Relaxed surfaces of Ba4Mn3CeP8O32 (C2/m)

Miller indices refer to the conventional cell with roughly a = 15.7 Å, b = 10.4 Å, c = 10.8 Å, beta = 131.4°. A slab's termination, or an adsorbate's site, needn't be the most stable one. Unless it was free, the lattice is the bulk crystal's, which may come from another functional.

A (001) slab (8 Ba, 2 Ce, 6 Mn, 64 O and 16 P atoms, net moment 6 μB), relaxed in r2SCAN with the first 49 atoms held:
96
Lattice="9.4053 0 0 -3.6496 8.6661 0 0 0 32.4867" pbc="T T F"
O -1.448 7.207 12.116
O 5.107 2.857 12.383
O -0.249 2.869 12.556
O 3.015 7.781 12.556
P -1.299 3.836 13.058
P 1.718 8.378 13.058
O 5.732 0.891 14.009
O 7.161 3.046 14.013
O -0.603 4.894 13.951
O 1.012 7.329 13.954
Ba 8.497 0.605 14.054
Mn 5.313 2.72 14.217
Ce -1.215 7.053 14.217
O 3.464 2.394 14.422
O 4.893 4.548 14.426
Ba 2.128 4.835 14.381
O 1.823 0.545 14.484
O 5.964 6.777 14.481
P 2.519 1.603 15.377
P 5.258 5.728 15.377
O 1.468 2.57 15.879
O 3.961 6.324 15.879
O 5.518 2.582 16.052
O -0.982 6.899 16.319
O 3.342 0.847 16.434
O 6.275 5.265 16.435
O 7.587 1.209 16.777
O 1.078 5.531 16.98
P 6.371 2.018 17.186
P -0.123 6.329 17.434
O 5.469 1.09 18.069
O 6.878 3.211 18.067
Mn 3.597 0.738 18.294
O 3.157 2.598 18.325
Ba 0.326 2.894 18.293
O 4.59 4.753 18.324
Mn 6.475 5.071 18.294
O -1.045 5.389 18.263
Ba 3.219 7.248 18.294
O 0.388 7.544 18.262
O 1.726 0.385 18.518
O 6.073 6.931 18.52
P 3.668 3.813 19.153
P -2.826 8.124 19.401
O 2.467 4.611 19.607
O 9.013 0.266 19.811
O 3.853 0.628 20.153
O 6.675 4.877 20.153
O 4.527 3.243 20.269
O -0.261 6.433 7.911
O 6.618 3.31 8.588
O 8.118 1.178 8.752
O 1.688 5.114 9.098
P 0.378 5.901 9.119
P 6.949 1.951 9.275
O 5.784 0.89 9.485
O -0.574 4.858 9.927
Ba 0.866 2.548 10.146
O 6.664 6.409 10.063
Ba 3.704 6.807 10.085
O 0.872 7.171 10.064
O -1.342 8.618 10.09
Mn 4.133 0.319 10.222
Mn 6.994 4.433 10.231
O 3.666 2.208 10.407
O 5.063 4.367 10.448
O 7.311 2.604 10.663
P -2.296 7.635 10.9
P 4.175 3.403 11.296
O -3.519 8.44 11.291
O 2.965 4.174 11.777
O 4.371 0.252 12.013
O 7.266 4.652 12.065
O -1.915 7.524 20.482
O -0.496 3.739 20.72
O 2.119 7.677 20.719
P -1.773 4.363 21.237
P 1.05 8.613 21.237
O 2.358 2.761 21.825
O 4.127 5.429 21.826
Ba 1.417 5.306 21.948
O 5.335 1.022 22.135
O 6.888 3.362 22.136
O -1.355 5.585 22.156
Mn -1.75 7.411 22.23
O 0.087 7.755 22.16
Ba 8.127 0.856 22.452
Ce 4.598 3.197 22.464
O 1.542 0.486 22.723
O 5.91 7.064 22.716
P 1.904 1.991 23.098
P 4.664 6.148 23.097
O 0.604 2.545 23.615
O 3.652 7.132 23.615
O 3.162 2.081 23.97
O 5.072 4.954 23.968

A (42-1) slab (16 Ba, 4 Ce, 12 Mn, 128 O and 32 P atoms, net moment 12 μB), relaxed in r2SCAN with the first 82 atoms held:
192
Lattice="9.694 0 0 -2.5459 22.9886 0 0 0 27.919" pbc="T T F"
O 4.947 13.874 11.7
O 2.297 20.188 11.927
O 5.467 0.205 12.043
O 0.444 0.062 12.141
O 3.442 8.978 12.122
O 8.254 8.994 12.11
O -0.875 11.56 12.099
O 3.963 11.619 12.083
O 6.843 20.377 12.146
P 0.02 8.461 12.234
Ba 0.527 4.698 12.446
P 4.883 8.43 12.404
P -1.442 19.787 12.448
P 3.728 19.801 12.378
P 6.334 1.369 12.489
Ba 5.499 4.839 12.461
Mn 2.446 10.578 12.469
Mn 7.293 10.578 12.469
P 0.009 12.726 12.533
Ba -0.607 16.317 12.476
Ba 4.365 16.458 12.492
Ce 1.173 22.072 12.469
Mn 6.02 22.072 12.469
P 1.164 1.355 12.559
P 4.872 12.695 12.703
O 7.743 0.779 12.791
O 5.768 9.596 12.838
O 1.45 12.178 12.815
O 6.332 12.162 12.828
O 4.448 21.094 12.797
O 0.929 9.537 12.854
O -0.575 20.951 12.894
O 2.595 0.968 13.01
O -0.055 7.282 13.237
O 4.807 7.401 13.583
O -1.463 18.775 13.63
O 3.536 18.867 13.612
O 5.854 2.096 13.724
O 0.524 2.179 13.656
O -0.436 13.485 13.769
O 6.786 16.186 13.863
O 4.472 13.243 14.056
O 2 15.944 14.15
O 7.95 4.345 14.195
O 3.586 4.262 14.263
O 7.723 10.562 14.307
O 3.027 10.655 14.289
O 6.451 22.029 14.336
O 1.619 22.147 14.682
O 1.515 5.474 14.909
O 2.139 8.478 15.025
O 6.061 5.662 15.127
O 6.81 8.335 15.122
O 0.114 17.252 15.104
O 4.926 17.267 15.091
O 5.491 19.833 15.081
O 0.635 19.893 15.065
P 6.386 16.735 15.216
P 2.946 5.086 15.36
P 7.47 5.072 15.43
Ba 6.893 12.971 15.427
Ba 2.171 13.112 15.443
P 1.555 16.704 15.386
Ba 8.305 1.602 15.458
Ba 3.583 1.744 15.473
Ce 0.391 7.357 15.45
Mn 5.238 7.357 15.45
P 3.006 9.642 15.471
P 7.53 9.629 15.541
Mn -0.882 18.852 15.45
Mn 3.965 18.852 15.45
P 6.375 21 15.515
P 1.544 20.968 15.685
O 3.666 6.379 15.778
O 4.415 9.052 15.773
O 7.295 17.811 15.836
O 2.44 17.87 15.82
O 3.004 20.436 15.809
O -1.878 20.452 15.797
O 8.337 6.237 15.876
O -0.733 9.241 15.992
O 6.311 15.556 16.219
O 1.033 22.058 8.027
O 2.151 10.358 8.297
O 6.006 22.056 8.322
O 7.911 10.454 8.49
O 8.166 5.645 8.635
O 1.924 17.206 8.638
O 6.307 15.195 8.651
O 7.479 17.455 8.685
O 1.92 0.841 8.828
O 3.425 5.664 8.808
O 5.838 11.921 8.782
O 7.205 3.353 9.006
P 3.288 0.114 9.053
O 2.397 3.388 9.094
O 1.268 14.791 9.142
O 6.814 0.705 9.181
O 4.335 1.241 9.247
O 0.644 12.201 9.195
P 1.989 11.427 9.331
O 3.102 12.489 9.349
P 8.22 0.067 9.385
P 7.203 11.448 9.351
Ce 4.84 13.795 9.441
Mn 1.009 2.292 9.523
P 7.218 16.182 9.457
Ba 1.127 19.476 9.451
O 9.178 1.241 9.608
Mn 5.864 2.253 9.577
O -0.071 3.846 9.624
P 8.175 4.463 9.569
Ba 7.63 8.015 9.592
Ba 2.762 8.05 9.596
Mn -0.183 13.789 9.625
P 2.048 16.077 9.637
Ba 6.303 19.607 9.57
P 3.354 4.464 9.718
O 7.892 12.819 9.663
O -1.117 15.424 9.713
O 3.537 15.576 9.723
O 4.778 3.797 9.852
O 0.581 22.317 10.403
O 1.968 10.618 10.686
O 6.817 10.675 10.675
O 5.587 22.145 10.682
O 6.595 16.459 10.827
O 0.429 7.926 10.869
O 7.825 4.891 11.001
O 1.631 16.524 11.035
O 2.926 4.861 11.136
O 5.317 7.688 11.145
O -0.966 19.089 11.179
O 1.348 2.287 11.309
O 6.4 2.402 11.326
O 4.38 19.003 11.262
O 0.116 13.806 11.402
O 1.448 15.623 16.517
O 7.405 4.039 16.593
O 2.762 4.154 16.61
O 2.53 10.341 16.74
O 6.878 10.427 16.657
O 1.184 1.58 16.783
O 5.941 21.742 16.773
O 5.979 1.55 16.918
O -0.067 12.905 16.884
O 4.664 12.971 17.092
O 1.135 21.504 17.05
O 5.671 7.285 17.237
O -0.404 18.812 17.233
O 4.441 18.755 17.244
O 0.983 7.113 17.516
O 9.026 2.644 18.067
P 0.756 1.978 18.201
O 7.722 13.854 18.196
O 2.681 14.006 18.206
P 5.629 1.978 18.349
O 4.181 2.596 18.295
Mn 7.941 4.188 18.342
O 4.627 5.2 18.311
Ba 4.955 9.822 18.349
P -0.484 13.353 18.282
Mn 1.748 15.64 18.294
O 3.366 16.61 18.256
Ba -1.197 21.379 18.323
Ba 3.628 21.414 18.327
Mn 3.101 4.149 18.396
P 5.584 6.374 18.534
Ba 0.437 9.954 18.468
P 4.041 13.248 18.462
Ce 6.418 15.635 18.478
O -1.538 16.94 18.57
P -0.425 18.003 18.588
P 4.055 17.982 18.568
O -0.225 5.2 18.672
O 6.99 5.737 18.738
O 0.92 17.229 18.724
O 1.713 3.053 18.825
O 0.296 14.638 18.777
O 6.599 3.088 18.913
P 0.822 6.327 18.866
O 0.685 0.777 19.111
O 2.19 5.6 19.091
O 5.42 17.509 19.137
O 3.779 11.974 19.234
O 5.638 0.796 19.284
O -0.36 12.223 19.281
O 4.951 14.235 19.268
O 3.348 18.976 19.429
O 5.252 7.374 19.597
O -0.587 19.072 19.622
O 0.531 7.372 19.892

A (20-3) slab (12 Ba, 3 Ce, 9 Mn, 96 O and 24 P atoms, net moment 9 μB), relaxed in r2SCAN with the first 56 atoms held:
144
Lattice="10.4034 0 0 5.1994 18.2553 0 0 0 26.2956" pbc="T T F"
O 5.201 6.221 11.401
O 2.551 7.154 11.362
O 7.854 7.155 11.362
Ba 7.815 11.245 11.399
Ba 12.991 11.245 11.398
O 7.852 15.336 11.435
O 12.952 15.335 11.435
O 5.202 16.27 11.396
Ba 10.405 2.106 11.587
O 10.404 6.311 11.654
O 3.742 0.253 12.624
O 6.663 0.256 12.625
O 3.908 9.003 12.553
O 6.495 9.002 12.552
O 9.13 9.062 12.741
O 11.676 9.061 12.739
O 6.492 18.179 12.726
O 14.31 18.176 12.723
P 5.202 5.812 12.872
O 5.202 11.087 12.945
P 7.677 14.82 12.874
P 13.129 14.82 12.874
P 10.404 5.886 13.112
Mn 2.601 7.74 13.148
Mn 7.803 7.74 13.148
O 10.404 11.158 13.137
O 7.452 13.335 13.054
O 13.35 13.334 13.055
Mn 5.201 16.868 13.148
Ce 10.403 16.868 13.148
O 2.256 2.146 13.241
O 8.154 2.146 13.241
O 5.202 4.322 13.158
P 5.202 9.594 13.184
P 2.477 0.66 13.422
P 7.929 0.66 13.422
O 10.404 4.394 13.35
P 10.404 9.668 13.423
O 3.93 6.42 13.556
O 6.476 6.418 13.554
O 6.495 15.56 13.572
O 14.313 15.557 13.569
O 9.111 6.479 13.744
O 11.698 6.477 13.743
O 8.943 15.224 13.671
O 11.864 15.227 13.672
O 5.202 9.17 14.642
Ba 5.201 13.374 14.709
O 2.654 0.145 14.861
O 7.755 0.144 14.861
Ba 2.615 4.235 14.897
Ba 7.791 4.235 14.897
O 2.652 8.326 14.934
O 7.752 8.325 14.934
O 10.406 9.26 14.894
O 5.2 17.466 14.9
O 5.249 12.294 7.857
O 10.633 13.086 7.949
Ba 7.897 0.017 8.372
O 1.649 4.264 8.446
O 8.609 4.292 8.365
Ba 5.194 9.494 8.44
O 11.701 15.91 8.981
O 9.099 15.956 8.986
O 8.931 7.205 9.129
O 11.862 7.189 9.134
O 6.467 6.928 9.215
O 3.937 6.972 9.216
O 14.328 15.961 9.222
O 6.466 16.152 9.245
O 10.555 18.066 9.169
P 5.185 12.676 9.301
P 10.395 12.856 9.388
P 10.392 16.606 9.538
O 7.656 2.218 9.595
P 7.891 3.743 9.585
Ce 10.384 5.56 9.598
O 14.168 13.336 9.634
P 2.416 3.763 9.67
O 3.894 4.363 9.746
Mn 5.176 5.71 9.724
Mn 12.937 14.695 9.736
Mn 7.761 14.849 9.704
O 15.349 18.145 9.687
O 2.642 2.277 9.83
O 6.423 4.301 9.771
O 2.948 9.146 9.753
O 7.412 9.133 9.755
O 6.362 13.585 9.791
P 2.676 7.661 9.915
P 7.704 7.652 9.912
O 8.975 13.48 9.872
P 5.163 16.661 9.911
O 10.337 11.477 10.006
O 5.218 11.422 10.186
O 11.583 13.546 10.241
O 8.79 4.139 10.774
O 1.556 4.287 10.846
Ba 5.046 2.149 11
O 10.392 16.39 11.048
O 10.414 17.346 15.248
Ba 10.56 13.331 15.296
O 3.647 11.193 15.449
O 6.816 11.341 15.522
O 4.023 1.934 16.054
O 10.388 4.058 16.11
O 5.269 4.004 16.289
O 6.631 2 16.424
P 2.527 7.819 16.381
P 7.902 7.828 16.383
P 5.239 17.075 16.385
O 9.244 1.896 16.504
O 2.255 6.334 16.542
O 8.194 6.347 16.54
O 11.712 11.117 16.55
O 9.183 11.179 16.524
O 12.964 13.204 16.466
Mn 7.845 0.632 16.591
Mn 2.669 0.785 16.56
Mn 10.431 9.77 16.572
P 13.19 11.718 16.626
O 5.456 15.59 16.609
O 1.438 2.144 16.662
Ce 5.222 9.92 16.697
P 7.715 11.737 16.711
O 7.95 13.263 16.7
P 10.413 17.129 16.758
P 5.211 2.624 16.908
P 10.421 2.804 16.994
O 11.67 8.508 17.08
O 9.139 8.552 17.081
O 10.251 15.669 17.126
O 14.339 17.583 17.05
O 6.478 17.775 17.074
O 3.744 8.291 17.161
O 6.675 8.275 17.167
O 9.105 17.825 17.315
O 11.707 17.779 17.31
Ba 10.412 5.986 17.856
O 3.553 11.216 17.85
O 6.997 11.189 17.931
Ba 7.709 15.464 17.923
O 4.973 2.394 18.347
O 10.358 3.187 18.439

A (10-1) slab (8 Ba, 2 Ce, 6 Mn, 64 O and 16 P atoms, net moment 6 μB), relaxed in r2SCAN with the first 32 atoms held:
96
Lattice="10.4034 0 0 -0.0004 11.7769 0 0 0 26.3316" pbc="T T F"
P 2.726 7.925 11.481
P 7.677 7.925 11.481
Ba 2.588 0 11.828
Ba 7.815 0 11.828
Ce 0 5.888 11.828
Mn 5.201 5.888 11.828
P 2.726 3.852 12.175
P 7.677 3.852 12.175
O 3.91 4.762 12.62
O 6.496 4.766 12.622
O 2.947 2.487 12.789
O 7.453 2.487 12.788
O 1.462 4.477 12.816
O 8.944 4.474 12.815
O 2.551 7.86 13.008
O 7.854 7.861 13.008
O 5.201 6.98 13.323
O 5.203 0.308 13.352
O 0.001 0.433 13.514
O 0 7.141 13.538
O 3.908 9.979 13.596
O 6.495 9.977 13.596
O 1.272 10.089 13.757
O 9.13 10.091 13.759
P 5.202 10.731 14.023
P 0 10.872 14.23
Ba 5.201 3.016 14.356
Mn 2.601 8.95 14.54
Mn 7.803 8.95 14.54
Ba 0.002 3.106 14.723
P 5.202 7.027 14.849
P 0.001 7.169 15.056
O 0 5.933 8.12
O 5.202 11.534 8.131
O 1.282 3.722 8.232
O 9.123 3.722 8.232
O -0.001 11.617 8.229
O 5.201 6.133 8.282
O 3.937 3.918 8.402
O 6.465 3.919 8.4
P 0 4.547 8.654
P 5.201 4.754 8.846
Mn 2.624 2.852 9.151
Mn 7.78 2.853 9.151
Ba 5.2 8.951 9.332
Ba 10.396 9.088 9.289
P 5.203 0.608 9.37
P 0 0.652 9.499
O 3.898 1.5 9.48
O 6.506 1.5 9.482
O 1.302 1.518 9.708
O 9.102 1.519 9.707
O 0.001 4.503 10.204
O 5.203 4.731 10.402
O 2.563 3.881 10.646
O 7.836 3.882 10.646
O 5.202 11.478 10.608
O -0.001 11.41 10.682
O 1.443 7.326 10.842
O 8.954 7.316 10.84
O 2.904 9.288 10.818
O 7.509 9.289 10.815
O 3.919 7.041 11.031
O 6.476 7.051 11.034
O 3.925 7.786 15.319
O 6.481 7.785 15.317
O 1.298 7.886 15.479
O 9.107 7.886 15.479
O 5.203 5.704 15.617
O 5.203 10.807 15.551
O 3.621 1.363 15.765
O 6.783 1.366 15.765
O 0.001 5.811 15.767
O 0.007 10.85 15.757
O 2.62 10.022 16.015
O 7.788 10.023 16.013
O 2.423 3.51 16.369
O 7.988 3.509 16.369
O 1.263 1.391 16.778
O 9.144 1.387 16.772
P 2.692 2.052 16.797
P 7.716 2.051 16.796
Ba 2.631 6.125 16.992
Ba 7.774 6.125 16.991
Mn 0.003 0.021 17.241
Ce 5.204 0.341 17.324
P 2.528 9.903 17.577
P 7.88 9.902 17.575
O 2.422 8.479 18.045
O 7.983 8.479 18.043
O 1.289 10.771 18.019
O 9.122 10.769 18.016
O 3.451 1.884 18.111
O 6.961 1.883 18.112
O 3.748 10.64 18.135
O 6.662 10.643 18.133
